Relaxed structures: Fm-3m Na2Te(111) on P63/mmc MoTe2(0001)

4 cells of Na2Te(111) on 9 of MoTe2(0001), with [01-1] along [11-20]; the film is strained by +4.1% and +4.1% in the plane and −2.3% along its normal. The learned potential PET-MAD placed the film on the substrate, for up to three pairs of terminations. DFT then relaxed up to 6 Å on each side of the interface, with the rest of the substrate held and the rest of the film rigid, and the same atoms of each slab alone.

The interface (36 Mo, 40 Na and 92 Te atoms), relaxed in r2SCAN+rVV10:
168
Lattice="10.6375 0 0 -5.3187 9.2123 0 0 0 60.48" pbc="T T F"
Te 1.768 1.024 7.365
Te 5.314 1.024 7.365
Te 8.86 1.024 7.365
Te -0.005 4.094 7.365
Te 3.541 4.094 7.365
Te 7.087 4.094 7.365
Te -1.778 7.165 7.365
Te 1.768 7.165 7.365
Te 5.314 7.165 7.365
Mo -0.007 2.048 9.154
Mo 3.539 2.048 9.154
Mo 7.085 2.048 9.154
Mo -1.78 5.119 9.154
Mo 1.766 5.119 9.154
Mo 5.312 5.119 9.154
Mo -3.553 8.19 9.154
Mo -0.007 8.19 9.154
Mo 3.539 8.19 9.154
Te 1.767 1.024 10.948
Te 5.313 1.024 10.948
Te 8.859 1.024 10.948
Te -0.006 4.094 10.948
Te 3.54 4.094 10.948
Te 7.086 4.094 10.948
Te -1.779 7.165 10.948
Te 1.767 7.165 10.948
Te 5.313 7.165 10.948
Te 0 2.047 14.426
Te 3.546 2.047 14.426
Te 7.092 2.047 14.426
Te -1.773 5.118 14.426
Te 1.773 5.118 14.426
Te 5.319 5.118 14.426
Te -3.546 8.189 14.426
Te 0 8.189 14.426
Te 3.546 8.189 14.426
Mo 1.773 1.024 16.221
Mo 5.319 1.024 16.221
Mo 8.865 1.024 16.221
Mo 0 4.094 16.221
Mo 3.546 4.094 16.221
Mo 7.092 4.094 16.221
Mo -1.773 7.165 16.221
Mo 1.773 7.165 16.221
Mo 5.319 7.165 16.221
Te 0 2.047 18.017
Te 3.546 2.047 18.017
Te 7.092 2.047 18.017
Te -1.773 5.118 18.017
Te 1.773 5.118 18.017
Te 5.319 5.118 18.017
Te -3.546 8.189 18.017
Te 0 8.189 18.017
Te 3.546 8.189 18.017
Te 1.773 1.024 21.546
Te 5.319 1.024 21.546
Te 8.865 1.024 21.546
Te 0 4.094 21.546
Te 3.546 4.094 21.546
Te 7.092 4.094 21.546
Te -1.773 7.165 21.546
Te 1.773 7.165 21.546
Te 5.319 7.165 21.546
Mo 0 2.047 23.341
Mo 3.546 2.047 23.341
Mo 7.092 2.047 23.341
Mo -1.773 5.118 23.341
Mo 1.773 5.118 23.341
Mo 5.319 5.118 23.341
Mo -3.546 8.189 23.341
Mo 0 8.189 23.341
Mo 3.546 8.189 23.341
Te 1.773 1.024 25.136
Te 5.319 1.024 25.136
Te 8.865 1.024 25.136
Te 0 4.094 25.136
Te 3.546 4.094 25.136
Te 7.092 4.094 25.136
Te -1.773 7.165 25.136
Te 1.773 7.165 25.136
Te 5.319 7.165 25.136
Te 3.566 2.049 28.585
Te 0.006 2.05 28.613
Te 7.12 2.05 28.618
Te -1.755 5.119 28.633
Te 1.785 5.129 28.616
Te 5.344 5.127 28.618
Te -3.531 8.179 28.614
Te 0.023 8.181 28.617
Te 3.563 8.19 28.638
Mo 1.795 1.026 30.378
Mo 5.334 1.026 30.386
Mo 8.885 1.026 30.428
Mo 0.028 4.09 30.416
Mo 3.564 4.092 30.383
Mo 7.103 4.09 30.42
Mo -1.753 7.177 30.418
Mo 1.791 7.165 30.429
Mo 5.339 7.167 30.427
Te 0.038 2.041 32.202
Te 3.561 2.048 32.168
Te 7.095 2.04 32.206
Te -1.752 5.12 32.192
Te 1.806 5.107 32.206
Te 5.322 5.109 32.204
Te -3.525 8.21 32.202
Te 0.017 8.207 32.208
Te 3.565 8.19 32.232
Na 1.023 0.536 35.239
Na 6.342 0.534 35.24
Na 3.679 5.143 35.244
Na -1.636 5.142 35.406
Te 3.685 2.071 36.101
Te 8.999 2.066 36.065
Te 1.027 6.681 36.066
Te 6.337 6.678 36.064
Na 1.039 3.596 37.08
Na 6.328 3.597 37.079
Na -1.635 8.23 37.08
Na 3.684 8.214 37.07
Na 3.688 2.069 39.219
Na 9.005 2.065 39.193
Na 1.031 6.677 39.194
Na 6.343 6.676 39.192
Te 1.027 3.604 40.173
Te 6.346 3.604 40.173
Te -1.632 8.211 40.173
Te 3.687 8.211 40.173
Na 1.028 0.534 41.151
Na 6.346 0.534 41.151
Na -1.632 5.14 41.151
Na 3.687 5.14 41.151
Na 1.028 3.605 43.267
Na 6.347 3.605 43.267
Na -1.631 8.211 43.267
Na 3.688 8.211 43.267
Te 1.027 0.534 44.245
Te 6.346 0.534 44.245
Te -1.632 5.14 44.245
Te 3.687 5.14 44.245
Na 3.687 2.069 45.224
Na 9.006 2.069 45.224
Na 1.028 6.675 45.224
Na 6.346 6.675 45.224
Na 1.028 0.534 47.34
Na 6.347 0.534 47.34
Na -1.631 5.14 47.34
Na 3.688 5.14 47.34
Te 3.687 2.069 48.318
Te 9.005 2.069 48.318
Te 1.027 6.675 48.318
Te 6.346 6.675 48.318
Na 1.029 3.6 49.302
Na 6.348 3.6 49.302
Na -1.63 8.206 49.302
Na 3.688 8.206 49.302
Na 3.686 2.074 51.406
Na 9.004 2.074 51.406
Na 1.026 6.68 51.406
Na 6.345 6.68 51.406
Te 1.026 3.608 52.429
Te 6.345 3.608 52.429
Te -1.634 8.214 52.429
Te 3.685 8.214 52.429
Na 1.024 0.536 53.15
Na 6.343 0.536 53.15
Na -1.635 5.142 53.15
Na 3.683 5.142 53.15

The strained slab of Fm-3m Na2Te(111) alone (40 Na and 20 Te atoms), relaxed in r2SCAN+rVV10:
60
Lattice="10.6375 0 0 -5.3187 9.2123 0 0 0 32" pbc="T T F"
Na 1.034 0.535 7.096
Na 6.353 0.535 7.096
Na -1.625 5.141 7.096
Na 3.694 5.141 7.096
Te 3.695 2.07 7.817
Te 9.014 2.07 7.817
Te 1.036 6.676 7.817
Te 6.355 6.676 7.817
Na 1.035 3.604 8.84
Na 6.354 3.604 8.84
Na -1.624 8.21 8.84
Na 3.695 8.21 8.84
Na 3.694 2.065 10.943
Na 9.013 2.065 10.943
Na 1.035 6.672 10.943
Na 6.353 6.672 10.943
Te 1.035 3.603 11.928
Te 6.354 3.603 11.928
Te -1.624 8.209 11.928
Te 3.695 8.209 11.928
Na 1.036 0.532 12.906
Na 6.354 0.532 12.906
Na -1.624 5.139 12.906
Na 3.695 5.139 12.906
Na 1.036 3.603 15.022
Na 6.355 3.603 15.022
Na -1.623 8.21 15.022
Na 3.695 8.21 15.022
Te 1.035 0.532 16
Te 6.354 0.532 16
Te -1.624 5.138 16
Te 3.694 5.138 16
Na 3.695 2.068 16.979
Na 9.014 2.068 16.979
Na 1.036 6.674 16.979
Na 6.354 6.674 16.979
Na 1.036 0.533 19.095
Na 6.355 0.533 19.095
Na -1.623 5.139 19.095
Na 3.696 5.139 19.095
Te 3.695 2.068 20.073
Te 9.013 2.068 20.073
Te 1.035 6.674 20.073
Te 6.354 6.674 20.073
Na 1.037 3.599 21.057
Na 6.356 3.599 21.057
Na -1.623 8.205 21.057
Na 3.696 8.205 21.057
Na 3.694 2.073 23.161
Na 9.012 2.073 23.161
Na 1.034 6.679 23.161
Na 6.353 6.679 23.161
Te 1.034 3.606 24.184
Te 6.352 3.606 24.184
Te -1.626 8.212 24.184
Te 3.693 8.212 24.184
Na 1.032 0.535 24.904
Na 6.351 0.535 24.904
Na -1.627 5.141 24.904
Na 3.691 5.141 24.904
